Relaxed structures: Pnma SrIn2O4(100) on P63/mmc BN(0001)

2 cells of SrIn2O4(100) on 14 of BN(0001), with [010] along [5-4-10]; the film is strained by +1.1% and −0.4% in the plane and −0.1% along its normal. The learned potential PET-MAD placed the film on the substrate, for up to three pairs of terminations. DFT then relaxed up to 6 Å on each side of the interface, with the rest of the substrate held and the rest of the film rigid, and the same atoms of each slab alone.

The interface (84 B, 32 In, 84 N, 64 O and 16 Sr atoms), relaxed in r2SCAN+rVV10:
280
Lattice="-1.2511 6.5011 0 -11.2603 -2.1671 0 0 0 51.2" pbc="T T F"
N -9.993 -1.444 6.808
B -11.244 -0.722 6.809
B -8.741 -0.722 6.809
B -6.239 -0.722 6.809
N -11.244 0.723 6.808
N -8.742 0.723 6.808
N -6.239 0.723 6.808
N -3.737 0.723 6.808
N -1.235 0.723 6.808
B -9.992 1.445 6.809
B -7.49 1.445 6.809
B -4.988 1.445 6.809
B -2.486 1.445 6.809
N -9.993 2.89 6.808
N -7.49 2.89 6.808
N -4.988 2.89 6.808
N -2.486 2.89 6.808
B -11.244 3.612 6.809
B -8.741 3.612 6.809
B -6.239 3.612 6.809
B -3.737 3.612 6.809
B -1.234 3.612 6.809
N -8.742 5.057 6.808
N -6.239 5.057 6.808
N -3.737 5.057 6.808
N -1.235 5.057 6.808
B -4.988 5.779 6.809
B -2.486 5.779 6.809
B -10.019 -1.454 10.131
N -11.27 -0.732 10.131
N -8.768 -0.731 10.131
N -6.266 -0.732 10.131
B -11.27 0.713 10.131
B -8.768 0.713 10.131
B -6.265 0.713 10.131
B -3.763 0.713 10.131
B -1.261 0.713 10.131
N -10.019 1.436 10.131
N -7.517 1.436 10.131
N -5.014 1.436 10.131
N -2.512 1.436 10.131
B -10.019 2.88 10.131
B -7.516 2.88 10.131
B -5.014 2.88 10.131
B -2.512 2.88 10.131
N -11.27 3.603 10.131
N -8.768 3.603 10.131
N -6.266 3.603 10.131
N -3.763 3.603 10.131
N -1.261 3.603 10.131
B -8.768 5.047 10.131
B -6.265 5.047 10.131
B -3.763 5.047 10.131
B -1.261 5.047 10.131
N -5.014 5.77 10.131
N -2.512 5.77 10.131
N -10.009 -1.445 13.5
N -7.507 -1.445 13.5
B -11.26 -0.722 13.5
B -8.758 -0.722 13.5
B -6.256 -0.722 13.5
B -3.753 -0.722 13.5
N -11.26 0.722 13.5
N -8.758 0.722 13.5
N -6.256 0.722 13.5
N -3.753 0.722 13.5
N -1.251 0.722 13.5
B -10.009 1.445 13.5
B -7.507 1.445 13.5
B -5.005 1.445 13.5
B -2.502 1.445 13.5
N -10.009 2.889 13.5
N -7.507 2.889 13.5
N -5.005 2.889 13.5
N -2.502 2.889 13.5
B -11.26 3.612 13.5
B -8.758 3.612 13.5
B -6.256 3.612 13.5
B -3.753 3.612 13.5
B -1.251 3.612 13.5
N -6.256 5.056 13.5
N -3.753 5.056 13.5
N -1.251 5.056 13.5
B -2.502 5.779 13.5
B -10.009 -1.445 16.736
B -7.507 -1.445 16.736
N -11.26 -0.722 16.736
N -8.758 -0.722 16.736
N -6.256 -0.722 16.736
N -3.753 -0.722 16.736
B -11.26 0.722 16.736
B -8.758 0.722 16.736
B -6.256 0.722 16.736
B -3.753 0.722 16.736
B -1.251 0.722 16.736
N -10.009 1.445 16.736
N -7.507 1.445 16.736
N -5.005 1.445 16.736
N -2.502 1.445 16.736
B -10.009 2.889 16.736
B -7.507 2.889 16.736
B -5.005 2.889 16.736
B -2.502 2.889 16.736
N -11.26 3.612 16.736
N -8.758 3.612 16.736
N -6.256 3.612 16.736
N -3.753 3.612 16.736
N -1.251 3.612 16.736
B -6.256 5.056 16.736
B -3.753 5.056 16.736
B -1.251 5.056 16.736
N -2.502 5.779 16.736
N -7.492 -1.44 20.035
B -6.24 -0.717 20.031
N -6.239 0.728 20.035
B -7.491 1.45 20.034
N -7.49 2.895 20.031
B -8.742 3.616 20.039
B -6.238 3.618 20.039
N -6.24 5.062 20.04
N -9.993 -1.44 20.082
B -11.247 -0.718 20.093
B -8.743 -0.717 20.052
B -3.736 -0.717 20.064
N -11.244 0.727 20.096
N -8.742 0.728 20.051
N -3.737 0.728 20.072
N -1.236 0.728 20.097
B -9.995 1.449 20.067
B -4.986 1.451 20.052
B -2.486 1.452 20.094
N -9.994 2.894 20.064
N -4.989 2.895 20.059
N -2.486 2.896 20.089
B -11.247 3.615 20.078
B -3.735 3.618 20.08
B -1.237 3.617 20.099
N -3.738 5.062 20.078
N -1.235 5.061 20.094
B -2.487 5.785 20.099
N -6.225 -0.719 23.236
N -8.727 3.614 23.236
B -6.22 5.062 23.221
B -9.992 -1.44 23.347
N -8.731 -0.724 23.301
B -8.722 0.723 23.295
B -6.223 0.726 23.262
B -3.683 0.73 23.297
N -7.477 1.447 23.251
N -4.969 1.442 23.35
B -9.972 2.894 23.328
B -7.476 2.891 23.253
B -4.951 2.901 23.338
N -6.224 3.614 23.271
B -8.724 5.058 23.251
N -4.971 5.775 23.252
N -2.454 5.761 23.334
N -9.976 1.444 23.397
N -11.22 3.612 23.442
B -3.705 5.043 23.391
N -11.228 -0.73 23.523
B -11.261 0.725 23.514
B -1.243 0.697 23.49
N -2.475 1.421 23.546
B -1.231 5.029 23.51
N -3.744 3.618 23.561
N -1.197 3.615 23.75
B -2.498 2.861 24.156
O -2.695 2.775 25.628
O -3.468 5.948 25.948
Sr -4.055 0.789 26.11
Sr -4.74 4.058 26.116
Sr -10.134 1.348 26.278
Sr -10.785 4.593 26.281
O -8.021 0.057 26.612
O -8.644 3.311 26.61
O -11.349 -0.562 27.281
O -11.964 2.653 27.286
O -5.485 2.218 27.663
In -1.853 2.931 27.676
O -6.118 5.479 27.671
In -2.535 6.159 27.732
In -7.579 1.824 27.84
In -8.211 5.077 27.841
O -2.818 1.118 28.369
O -3.424 4.241 28.385
O -9.507 1.457 28.817
O -10.151 4.702 28.807
In -4.764 0.688 29.213
In -5.387 3.925 29.221
In -10.447 -0.406 29.334
O -6.834 0.282 29.331
In -11.07 2.836 29.336
O -7.458 3.534 29.328
O -0.924 3.107 29.688
O -1.575 6.353 29.676
O -5.078 5.679 30.547
O -4.474 2.422 30.567
Sr -2.106 1.203 30.917
Sr -2.728 4.439 30.919
Sr -8.039 1.74 31.034
Sr -8.666 4.99 31.035
O -9.775 -0.29 31.4
O -10.4 2.96 31.4
O -6.254 0.4 32.242
O -6.88 3.651 32.242
In -5.131 2.297 32.642
O -1.548 2.995 32.645
In -5.757 5.548 32.642
O -2.174 6.246 32.645
In -10.71 1.22 32.744
In -11.335 4.471 32.744
O -3.573 0.912 33.218
O -4.199 4.163 33.218
O -8.776 1.607 33.651
O -9.402 4.858 33.651
In -1.641 1.302 34.125
In -2.266 4.552 34.125
O -10.802 -0.476 34.224
In -7.218 0.223 34.226
O -11.428 2.775 34.224
In -7.843 3.474 34.226
O -6.096 2.119 34.626
O -6.721 5.369 34.626
O -2.576 2.81 35.468
O -3.201 6.06 35.468
Sr -4.305 0.778 35.835
Sr -4.931 4.028 35.835
Sr -10.247 1.32 35.944
Sr -10.873 4.571 35.944
O -7.892 0.1 36.31
O -8.518 3.35 36.31
O -11.413 -0.59 37.153
O -12.038 2.66 37.153
O -5.485 2.233 37.556
In -1.9 2.932 37.553
O -6.11 5.484 37.556
In -2.526 6.182 37.553
In -7.583 1.841 37.653
In -8.209 5.091 37.653
O -2.834 1.065 38.128
O -3.459 4.316 38.128
O -9.516 1.453 38.561
O -10.142 4.704 38.561
In -4.766 0.675 39.036
In -5.392 3.926 39.036
In -10.449 -0.413 39.137
O -6.865 0.288 39.133
In -11.075 2.837 39.137
O -7.491 3.538 39.133
O -0.942 3.108 39.49
O -1.567 6.358 39.49
O -4.421 2.433 40.372
O -5.047 5.683 40.372
Sr -2.115 1.197 40.603
Sr -2.741 4.448 40.603
Sr -8.055 1.736 40.836
Sr -8.68 4.987 40.836
O -9.799 -0.285 41.253
O -10.425 2.966 41.253
O -6.147 0.415 41.967
O -6.773 3.666 41.967
O -1.541 2.991 42.337
O -2.166 6.242 42.337
In -5.113 2.3 42.515
In -5.738 5.551 42.515
In -10.636 1.24 42.732
In -11.261 4.491 42.732
O -3.494 0.926 43
O -4.12 4.176 43
O -8.674 1.615 43.369
O -9.299 4.865 43.369
In -1.62 1.292 43.641
In -2.245 4.543 43.641
In -7.102 0.231 43.931
In -7.727 3.482 43.931
O -10.952 -0.506 44.054
O -11.578 2.744 44.054
O -6.197 2.092 44.388
O -6.823 5.343 44.388

The strained slab of Pnma SrIn2O4(100) alone (32 In, 64 O and 16 Sr atoms), relaxed in r2SCAN+rVV10:
112
Lattice="-1.2511 6.5011 0 -11.2603 -2.1671 0 0 0 32" pbc="T T F"
O -2.732 2.758 6.726
O -3.357 6.009 6.726
Sr -3.944 0.84 6.966
Sr -4.569 4.09 6.967
Sr -10.156 1.328 7.239
Sr -10.782 4.579 7.239
O -8.03 0.052 7.448
O -8.656 3.303 7.45
O -11.314 -0.58 8.188
O -11.939 2.671 8.188
O -5.475 2.23 8.513
O -6.1 5.481 8.513
In -1.889 2.92 8.596
In -2.514 6.171 8.596
In -7.557 1.829 8.702
In -8.182 5.08 8.702
O -2.801 1.06 9.303
O -3.426 4.31 9.303
O -9.503 1.454 9.675
O -10.128 4.704 9.675
In -4.758 0.683 10.076
In -5.383 3.934 10.076
In -10.446 -0.413 10.232
O -6.831 0.284 10.183
In -11.071 2.837 10.232
O -7.457 3.534 10.182
O -0.926 3.105 10.57
O -1.552 6.355 10.57
O -4.483 2.422 11.433
O -5.109 5.673 11.433
Sr -2.114 1.194 11.804
Sr -2.739 4.444 11.804
Sr -8.025 1.742 11.909
Sr -8.651 4.993 11.909
O -9.772 -0.291 12.28
O -10.397 2.96 12.28
O -6.251 0.4 13.121
O -6.877 3.65 13.121
In -5.128 2.297 13.521
O -1.545 2.995 13.524
In -5.754 5.547 13.521
O -2.171 6.245 13.524
In -10.707 1.22 13.623
In -11.332 4.47 13.623
O -3.571 0.912 14.097
O -4.196 4.162 14.097
O -8.773 1.607 14.53
O -9.399 4.857 14.53
In -1.638 1.301 15.004
In -2.263 4.552 15.004
O -10.799 -0.476 15.103
In -7.215 0.223 15.105
O -11.425 2.774 15.103
In -7.84 3.473 15.105
O -6.093 2.118 15.505
O -6.718 5.368 15.505
O -2.573 2.809 16.347
O -3.198 6.06 16.347
Sr -4.302 0.777 16.715
Sr -4.928 4.028 16.715
Sr -10.244 1.32 16.823
Sr -10.87 4.57 16.823
O -7.889 0.099 17.19
O -8.515 3.35 17.19
O -11.41 -0.591 18.032
O -12.035 2.66 18.032
O -5.482 2.233 18.435
In -1.897 2.931 18.432
O -6.107 5.483 18.435
In -2.523 6.181 18.432
In -7.581 1.84 18.532
In -8.206 5.091 18.532
O -2.831 1.064 19.007
O -3.456 4.315 19.007
O -9.513 1.453 19.44
O -10.139 4.703 19.44
In -4.763 0.675 19.915
In -5.389 3.925 19.915
In -10.446 -0.414 20.016
O -6.862 0.287 20.012
In -11.072 2.837 20.016
O -7.488 3.538 20.012
O -0.939 3.107 20.369
O -1.564 6.358 20.369
O -4.418 2.432 21.251
O -5.044 5.683 21.251
Sr -2.112 1.196 21.482
Sr -2.738 4.447 21.482
Sr -8.052 1.736 21.715
Sr -8.677 4.986 21.715
O -9.796 -0.285 22.132
O -10.422 2.965 22.132
O -6.144 0.415 22.846
O -6.77 3.666 22.846
O -1.538 2.991 23.216
O -2.163 6.241 23.216
In -5.11 2.3 23.394
In -5.735 5.55 23.394
In -10.633 1.24 23.611
In -11.258 4.49 23.611
O -3.491 0.925 23.879
O -4.117 4.176 23.879
O -8.671 1.614 24.248
O -9.296 4.864 24.248
In -1.617 1.292 24.52
In -2.242 4.542 24.52
In -7.099 0.231 24.81
In -7.724 3.481 24.81
O -10.949 -0.507 24.933
O -11.575 2.743 24.933
O -6.195 2.092 25.267
O -6.82 5.343 25.267

The interface (84 B, 32 In, 84 N, 64 O and 16 Sr atoms), relaxed in r2SCAN+rVV10:
280
Lattice="-1.2511 6.5011 0 -11.2603 -2.1671 0 0 0 51.84" pbc="T T F"
N -9.993 -1.444 6.757
B -11.244 -0.722 6.758
B -8.741 -0.722 6.758
B -6.239 -0.722 6.758
N -11.244 0.723 6.757
N -8.742 0.723 6.757
N -6.239 0.723 6.757
N -3.737 0.723 6.757
N -1.235 0.723 6.757
B -9.992 1.445 6.758
B -7.49 1.445 6.758
B -4.988 1.445 6.758
B -2.486 1.445 6.758
N -9.993 2.89 6.757
N -7.49 2.89 6.757
N -4.988 2.89 6.757
N -2.486 2.89 6.757
B -11.244 3.612 6.758
B -8.741 3.612 6.758
B -6.239 3.612 6.758
B -3.737 3.612 6.758
B -1.234 3.612 6.758
N -8.742 5.057 6.757
N -6.239 5.057 6.757
N -3.737 5.057 6.757
N -1.235 5.057 6.757
B -4.988 5.779 6.758
B -2.486 5.779 6.758
B -10.019 -1.454 10.081
N -11.27 -0.732 10.081
N -8.768 -0.731 10.081
N -6.266 -0.732 10.081
B -11.27 0.713 10.081
B -8.768 0.713 10.081
B -6.265 0.713 10.081
B -3.763 0.713 10.081
B -1.261 0.713 10.081
N -10.019 1.436 10.081
N -7.517 1.436 10.081
N -5.014 1.436 10.081
N -2.512 1.436 10.081
B -10.019 2.88 10.081
B -7.516 2.88 10.081
B -5.014 2.88 10.081
B -2.512 2.88 10.081
N -11.27 3.603 10.081
N -8.768 3.603 10.081
N -6.266 3.603 10.081
N -3.763 3.603 10.081
N -1.261 3.603 10.081
B -8.768 5.047 10.081
B -6.265 5.047 10.081
B -3.763 5.047 10.081
B -1.261 5.047 10.081
N -5.014 5.77 10.081
N -2.512 5.77 10.081
N -10.009 -1.445 13.449
N -7.507 -1.445 13.449
B -11.26 -0.722 13.449
B -8.758 -0.722 13.449
B -6.256 -0.722 13.449
B -3.753 -0.722 13.449
N -11.26 0.722 13.449
N -8.758 0.722 13.449
N -6.256 0.722 13.449
N -3.753 0.722 13.449
N -1.251 0.722 13.449
B -10.009 1.445 13.449
B -7.507 1.445 13.449
B -5.005 1.445 13.449
B -2.502 1.445 13.449
N -10.009 2.889 13.449
N -7.507 2.889 13.449
N -5.005 2.889 13.449
N -2.502 2.889 13.449
B -11.26 3.612 13.449
B -8.758 3.612 13.449
B -6.256 3.612 13.449
B -3.753 3.612 13.449
B -1.251 3.612 13.449
N -6.256 5.056 13.449
N -3.753 5.056 13.449
N -1.251 5.056 13.449
B -2.502 5.779 13.449
B -10.009 -1.445 16.685
B -7.507 -1.445 16.685
N -11.26 -0.722 16.685
N -8.758 -0.722 16.685
N -6.256 -0.722 16.685
N -3.753 -0.722 16.685
B -11.26 0.722 16.685
B -8.758 0.722 16.685
B -6.256 0.722 16.685
B -3.753 0.722 16.685
B -1.251 0.722 16.685
N -10.009 1.445 16.685
N -7.507 1.445 16.685
N -5.005 1.445 16.685
N -2.502 1.445 16.685
B -10.009 2.889 16.685
B -7.507 2.889 16.685
B -5.005 2.889 16.685
B -2.502 2.889 16.685
N -11.26 3.612 16.685
N -8.758 3.612 16.685
N -6.256 3.612 16.685
N -3.753 3.612 16.685
N -1.251 3.612 16.685
B -6.256 5.056 16.685
B -3.753 5.056 16.685
B -1.251 5.056 16.685
N -2.502 5.779 16.685
N -10.015 -1.453 20.016
B -11.268 -0.731 20.029
B -8.765 -0.732 19.993
B -6.26 -0.731 19.979
N -11.266 0.714 20.026
N -8.764 0.713 19.99
N -6.261 0.714 19.979
N -3.759 0.714 20.01
N -1.257 0.714 20.038
B -10.016 1.436 20.004
B -7.512 1.435 19.977
B -5.008 1.437 19.997
B -2.508 1.437 20.032
N -10.015 2.881 20.001
N -7.512 2.881 19.98
N -5.01 2.881 19.996
N -2.508 2.881 20.034
B -11.268 3.603 20.018
B -8.764 3.602 19.983
B -6.259 3.604 19.986
B -3.759 3.604 20.022
B -1.258 3.603 20.035
N -8.764 5.047 19.985
N -6.261 5.048 19.986
N -3.759 5.049 20.025
N -1.257 5.048 20.035
B -5.009 5.771 20.01
B -2.509 5.771 20.037
B -7.504 2.881 23.13
N -6.271 -0.734 23.238
B -8.78 0.713 23.231
B -6.246 0.717 23.202
N -7.519 1.431 23.196
N -5.006 1.428 23.216
N -8.769 3.597 23.196
N -6.267 3.593 23.226
B -8.769 5.045 23.179
N -8.769 -0.735 23.277
N -10.024 1.433 23.302
B -10.035 2.876 23.273
B -5.007 2.869 23.314
B -6.255 5.04 23.327
B -10.031 -1.462 23.373
B -11.28 0.706 23.427
B -3.761 0.704 23.369
N -11.274 3.597 23.368
N -3.769 3.593 23.434
N -5.016 5.762 23.375
N -11.27 -0.738 23.463
B -1.271 0.703 23.492
N -2.515 1.427 23.453
B -2.52 2.87 23.486
N -1.262 3.595 23.485
B -3.769 5.037 23.463
B -1.272 5.038 23.46
N -2.515 5.761 23.485
Sr -7.282 -0.385 26.009
Sr -7.9 2.858 26.011
O -5.857 1.57 26.245
O -6.481 4.823 26.23
O -9.282 0.91 26.783
O -9.908 4.16 26.779
In -4.668 0.113 27.434
O -2.623 0.505 27.353
In -5.292 3.364 27.434
O -3.247 3.757 27.352
In -10.294 -0.971 27.491
In -10.92 2.28 27.489
O -11.739 0.436 27.997
O -12.365 3.687 27.997
O -6.712 -0.282 28.399
O -7.338 2.971 28.398
In -2.515 2.212 28.641
In -3.141 5.463 28.641
O -4.648 1.803 28.932
O -5.275 5.052 28.929
In -8.172 1.123 29.046
In -8.799 4.374 29.047
O -9.289 -0.778 29.361
O -9.915 2.473 29.358
O -1.554 0.711 30.149
O -2.18 3.962 30.149
Sr -5.088 0.033 30.647
Sr -11.2 0.541 30.592
Sr -5.714 3.284 30.647
Sr -11.826 3.791 30.592
O -7.479 1.254 31.054
O -8.104 4.504 31.055
O -3.974 1.933 31.862
O -4.6 5.184 31.862
O -9.903 -0.89 32.265
In -2.226 0.579 32.262
O -10.529 2.361 32.265
In -2.851 3.83 32.262
In -7.804 -0.498 32.364
In -8.43 2.753 32.364
O -1.294 2.445 32.838
O -1.919 5.696 32.838
O -5.871 -0.111 33.271
O -6.496 3.14 33.271
In -10.621 0.667 33.745
In -11.247 3.918 33.745
O -8.522 1.057 33.844
In -4.938 1.756 33.846
O -9.148 4.307 33.844
In -5.564 5.006 33.846
O -3.19 0.401 34.246
O -3.816 3.651 34.246
O -10.931 -1.075 35.088
O -11.556 2.175 35.088
Sr -2.025 2.311 35.455
Sr -2.651 5.561 35.455
Sr -7.342 -0.398 35.563
Sr -7.967 2.853 35.563
O -5.613 1.632 35.93
O -6.238 4.883 35.93
O -9.133 0.942 36.773
O -9.759 4.193 36.773
In -10.255 -0.953 37.173
O -2.579 0.515 37.176
In -10.881 2.297 37.173
O -3.205 3.766 37.176
In -4.678 0.123 37.273
In -5.304 3.373 37.273
O -0.554 2.598 37.748
O -1.179 5.848 37.748
O -6.611 -0.264 38.181
O -7.236 2.986 38.181
In -2.486 2.208 38.656
In -3.112 5.459 38.656
In -8.169 1.119 38.757
O -4.585 1.82 38.753
In -8.795 4.37 38.757
O -5.211 5.071 38.753
O -9.291 -0.777 39.156
O -9.917 2.474 39.156
O -1.548 0.708 39.969
O -2.173 3.959 39.969
Sr -5.258 -0.002 40.432
Sr -11.03 0.574 40.386
Sr -5.883 3.248 40.432
Sr -11.656 3.825 40.386
O -7.501 1.25 40.851
O -8.127 4.5 40.851
O -3.964 1.932 41.669
O -4.59 5.182 41.669
In -2.231 0.581 41.984
In -2.856 3.831 41.984
O -9.988 -0.911 42.095
O -10.614 2.339 42.095
In -7.84 -0.496 42.363
In -8.465 2.754 42.363
O -1.406 2.425 42.649
O -2.032 5.675 42.649
O -5.784 -0.106 42.995
O -6.409 3.145 42.995
In -4.977 1.735 43.548
In -5.602 4.986 43.548
In -10.602 0.656 43.604
O -8.568 1.048 43.62
In -11.228 3.907 43.604
O -9.194 4.299 43.62
O -3.356 0.367 44.3
O -3.982 3.618 44.3
O -11.205 -1.143 44.782
O -11.831 2.108 44.782
Sr -1.937 2.326 45.044
Sr -2.563 5.576 45.044

The strained slab of Pnma SrIn2O4(100) alone (32 In, 64 O and 16 Sr atoms), relaxed in r2SCAN+rVV10:
112
Lattice="-1.2511 6.5011 0 -11.2603 -2.1671 0 0 0 33.6" pbc="T T F"
Sr -7.257 -0.393 7.273
Sr -7.883 2.858 7.273
O -5.88 1.558 7.522
O -6.505 4.808 7.522
O -9.282 0.903 8.026
O -9.908 4.154 8.025
In -4.662 0.107 8.718
O -2.622 0.5 8.681
In -5.288 3.357 8.718
O -3.248 3.751 8.681
In -10.288 -0.976 8.774
In -10.914 2.275 8.774
O -11.725 0.433 9.304
O -12.351 3.684 9.305
O -6.719 -0.289 9.654
O -7.345 2.961 9.654
In -2.512 2.207 9.949
In -3.138 5.457 9.949
O -4.663 1.793 10.22
O -5.288 5.044 10.22
In -8.162 1.119 10.326
In -8.788 4.369 10.326
O -9.274 -0.781 10.639
O -9.9 2.47 10.639
O -1.545 0.708 11.45
O -2.17 3.959 11.45
Sr -5.08 0.029 11.937
Sr -11.188 0.538 11.882
Sr -5.706 3.28 11.937
Sr -11.813 3.789 11.882
O -7.472 1.249 12.337
O -8.097 4.5 12.338
O -3.965 1.929 13.153
O -4.59 5.18 13.153
O -9.894 -0.893 13.556
In -2.216 0.576 13.553
O -10.519 2.357 13.556
In -2.842 3.826 13.553
In -7.795 -0.501 13.655
In -8.42 2.749 13.655
O -1.284 2.442 14.129
O -1.91 5.692 14.129
O -5.861 -0.114 14.562
O -6.487 3.136 14.562
In -10.612 0.664 15.036
In -11.237 3.915 15.036
O -8.513 1.053 15.134
In -4.929 1.752 15.136
O -9.139 4.304 15.134
In -5.554 5.003 15.136
O -3.181 0.397 15.537
O -3.806 3.648 15.537
O -10.921 -1.079 16.379
O -11.547 2.172 16.379
Sr -2.016 2.307 16.746
Sr -2.641 5.558 16.746
Sr -7.332 -0.401 16.854
Sr -7.958 2.849 16.854
O -5.603 1.629 17.221
O -6.229 4.879 17.221
O -9.124 0.939 18.064
O -9.749 4.189 18.064
In -10.246 -0.957 18.463
O -2.57 0.512 18.467
In -10.871 2.294 18.463
O -3.195 3.762 18.467
In -4.669 0.119 18.564
In -5.294 3.37 18.564
O -0.544 2.594 19.039
O -1.17 5.845 19.039
O -6.601 -0.268 19.472
O -7.227 2.983 19.472
In -2.477 2.205 19.947
In -3.103 5.455 19.947
In -8.16 1.116 20.048
O -4.576 1.817 20.044
In -8.785 4.367 20.048
O -5.202 5.067 20.044
O -9.282 -0.78 20.447
O -9.907 2.47 20.447
O -1.538 0.705 21.26
O -2.164 3.955 21.26
Sr -5.248 -0.006 21.723
Sr -11.021 0.57 21.677
Sr -5.874 3.245 21.723
Sr -11.646 3.821 21.677
O -7.492 1.246 22.142
O -8.117 4.497 22.142
O -3.955 1.928 22.96
O -4.581 5.179 22.96
In -2.221 0.577 23.275
In -2.847 3.828 23.275
O -9.979 -0.915 23.386
O -10.605 2.336 23.386
In -7.83 -0.5 23.654
In -8.456 2.751 23.654
O -1.397 2.421 23.94
O -2.023 5.672 23.94
O -5.774 -0.109 24.286
O -6.4 3.141 24.286
In -4.968 1.732 24.839
In -5.593 4.982 24.839
In -10.593 0.653 24.895
O -8.559 1.045 24.911
In -11.219 3.904 24.895
O -9.184 4.295 24.911
O -3.347 0.364 25.591
O -3.972 3.614 25.591
O -11.196 -1.146 26.073
O -11.821 2.104 26.073
Sr -1.928 2.322 26.334
Sr -2.553 5.573 26.334
